Relaxed structures: P-3m1 MgI2(01-11) on P21/c Ba2TiO4(001)

3 cells of MgI2(01-11) on 2 of Ba2TiO4(001), with [1-101] along [110]; the film is strained by −1.3% and −2.2% in the plane and +1.2% along its normal. The learned potential PET-MAD placed the film on the substrate, for up to three pairs of terminations. DFT then relaxed up to 6 Å on each side of the interface, with the rest of the substrate held and the rest of the film rigid, and the same atoms of each slab alone.

The interface (32 Ba, 36 I, 18 Mg, 64 O and 16 Ti atoms), relaxed in r2SCAN+rVV10:
166
Lattice="6.0955 7.6536 0 -6.0955 7.6536 0 0 0 53.76" pbc="T T F"
Ba 0.071 3.525 7.266
Ba 0.071 11.179 7.266
O -1.581 9.354 7.674
O 4.514 9.354 7.674
O -4.588 8.99 7.786
O 1.508 8.99 7.786
O 2.599 3.996 8.285
O 2.599 11.65 8.285
O -0.647 5.918 8.351
Ti -3.138 9.851 8.406
Ti 2.957 9.851 8.406
O -0.647 13.572 8.351
Ba -3.242 6.546 8.477
Ba 2.853 6.546 8.477
Ba -0.216 1.068 9.943
O 0.004 3.618 9.948
Ba -0.216 8.722 9.943
O 0.004 11.272 9.948
Ti -0.319 5.392 10.034
Ti -0.319 13.046 10.034
O -2.964 9.153 10.104
O 3.131 9.153 10.104
O -4.911 6.275 10.602
O 1.185 6.275 10.602
O -1.757 5.856 11.064
O 4.338 5.856 11.064
Ba 2.499 3.822 11.329
Ba 2.499 11.475 11.329
Ba -3.363 7.657 12.402
Ba 2.732 7.657 12.402
O 0.939 2.032 12.524
O 0.939 9.686 12.524
O -2.005 10.139 13.029
O 4.091 10.139 13.029
Ti -0.472 1.687 13.615
Ti -0.472 9.341 13.615
Ba -0.639 5.032 13.689
O -4.052 5.209 13.71
O 2.043 5.209 13.71
Ba -0.639 12.686 13.689
O -0.75 7.57 13.771
O 5.345 7.57 13.771
O -3.468 7.737 15.192
O 2.628 7.737 15.192
O -0.166 2.444 15.253
Ti -3.746 5.966 15.348
Ti 2.35 5.966 15.348
O -0.166 10.098 15.253
Ba -3.579 10.275 15.274
Ba 2.517 10.275 15.274
O -2.213 5.168 15.935
O 3.882 5.168 15.935
O 0.938 5.622 16.44
O 0.938 13.275 16.44
Ba -0.855 7.65 16.561
Ba 5.24 7.65 16.561
Ba -0.628 3.823 17.641
Ba -0.628 11.477 17.641
O -2.421 9.448 17.763
O 3.674 9.448 17.763
O 0.73 1.341 18.268
O 0.73 8.995 18.268
O -1.317 6.271 18.949
O 4.778 6.271 18.949
Ba -4 6.448 18.928
Ba 2.096 6.448 18.928
Ti -3.833 9.793 18.855
Ti 2.262 9.793 18.855
O 1.984 3.91 19.011
O 1.984 11.564 19.011
O -0.733 3.743 20.431
O -0.733 11.397 20.431
Ba -0.844 1.205 20.514
Ba -0.844 8.859 20.514
O -3.527 9.036 20.493
O 2.569 9.036 20.493
Ti -1.011 5.514 20.587
Ti -1.011 13.168 20.587
O 0.521 6.312 21.174
O 0.521 13.966 21.174
O -2.423 5.859 21.679
O 3.673 5.859 21.679
Ba 1.88 3.83 21.801
Ba 1.88 11.484 21.801
O 0.307 2.02 22.947
Ba -4.021 7.638 22.896
Ba 2.136 7.647 22.894
O 0.309 9.631 23.023
O 3.449 10.127 23.483
O -2.654 10.199 23.512
Ti -1.102 1.676 24.035
Ti -1.159 9.309 24.063
O -1.566 7.568 24.249
Ba -1.257 5.034 24.347
O 4.738 7.56 24.305
Ba -1.381 12.663 24.278
O 1.273 12.948 24.267
O 1.777 5.288 24.376
O -0.756 2.404 25.642
Ba 1.778 10.415 25.608
Ba 1.837 2.787 25.738
O -0.827 9.98 25.693
O -4.265 7.856 25.844
O 2.176 7.884 25.847
Ti -4.505 6.063 25.91
Ti 1.664 6.151 26.005
O -2.971 5.316 26.389
O -0.022 5.888 26.474
Ba -1.657 7.675 27.002
Ba 4.691 7.867 26.978
O 0.167 13.229 27.003
O 2.816 5.235 27.109
Mg 0.325 12.495 28.777
Mg 2.568 4.814 28.973
I 0.498 2.674 29.104
I 2.45 10.317 29.056
I -1.565 10.433 29.244
Mg -1.59 4.472 29.785
I -3.631 6.564 29.889
I 0.419 6.589 29.925
I 4.509 6.661 30.147
I -1.593 4.07 32.58
I 2.447 4.114 32.555
I 0.465 11.759 32.583
Mg 4.511 5.997 33.045
Mg -3.684 6.072 33.009
Mg 0.494 6.087 32.991
I -1.598 8.081 33.243
I -5.662 8.136 33.288
I 2.483 8.137 33.292
I -3.623 5.684 35.897
I 0.44 5.684 35.897
I 4.504 5.684 35.897
Mg -5.656 7.717 36.206
Mg -1.592 7.717 36.206
Mg 2.472 7.717 36.206
I -1.592 2.097 36.516
I -3.624 9.751 36.516
I 0.44 9.751 36.516
I -5.655 7.332 39.122
I -1.592 7.332 39.122
I 2.472 7.332 39.122
Mg -3.624 9.365 39.432
Mg 0.44 9.366 39.432
Mg 4.504 9.366 39.432
I 0.44 3.745 39.742
I -1.592 11.399 39.742
I 2.472 11.399 39.742
I -3.623 8.993 42.352
I 0.441 8.993 42.352
I 4.504 8.993 42.352
Mg 0.44 3.358 42.659
Mg -1.592 11.011 42.659
Mg 2.471 11.011 42.659
I -1.59 5.427 42.844
I 2.473 5.427 42.844
I 0.442 13.081 42.844
I 0.439 3.049 45.568
I -1.593 10.703 45.568
I 2.471 10.703 45.568
Mg -1.596 5.188 45.67
Mg 2.468 5.189 45.67
Mg 0.436 12.842 45.67
I -3.626 6.897 46.51
I 0.437 6.897 46.51
I 4.501 6.897 46.51

The strained slab of P-3m1 MgI2(01-11) alone (36 I and 18 Mg atoms), relaxed in r2SCAN+rVV10:
54
Lattice="6.0955 7.6536 0 -6.0955 7.6536 0 0 0 30.72" pbc="T T F"
I 0.447 2.559 6.675
I -1.583 10.219 6.668
I 2.477 10.211 6.675
Mg -1.589 4.266 7.512
Mg 2.476 4.27 7.51
Mg 0.445 11.925 7.507
I -3.621 6.408 7.607
I 0.441 6.405 7.61
I 4.504 6.409 7.612
I -1.592 4.014 10.338
I 2.474 4.011 10.335
I 0.439 11.666 10.333
Mg -3.625 6.084 10.514
Mg 0.441 6.081 10.514
Mg 4.504 6.084 10.514
I -5.656 8.1 10.831
I -1.589 8.098 10.83
I 2.472 8.097 10.827
I -3.623 5.692 13.439
I 0.441 5.692 13.439
I 4.504 5.692 13.439
Mg -5.655 7.725 13.749
Mg -1.591 7.725 13.749
Mg 2.472 7.725 13.749
I -1.591 2.105 14.058
I -3.623 9.759 14.058
I 0.441 9.759 14.058
I -5.655 7.34 16.665
I -1.591 7.34 16.665
I 2.473 7.34 16.665
Mg -3.623 9.373 16.974
Mg 0.441 9.373 16.974
Mg 4.504 9.373 16.974
I 0.441 3.753 17.284
I -1.591 11.407 17.284
I 2.473 11.407 17.284
I -3.622 9.001 19.895
I 0.441 9.001 19.895
I 4.505 9.001 19.895
Mg 0.44 3.366 20.202
Mg -1.592 11.02 20.202
Mg 2.472 11.019 20.202
I -1.59 5.435 20.387
I 2.474 5.435 20.387
I 0.442 13.089 20.387
I 0.44 3.057 23.111
I -1.592 10.71 23.111
I 2.472 10.71 23.111
Mg -1.595 5.196 23.212
Mg 2.468 5.196 23.212
Mg 0.436 12.85 23.212
I -3.626 6.905 24.052
I 0.438 6.905 24.052
I 4.502 6.905 24.052
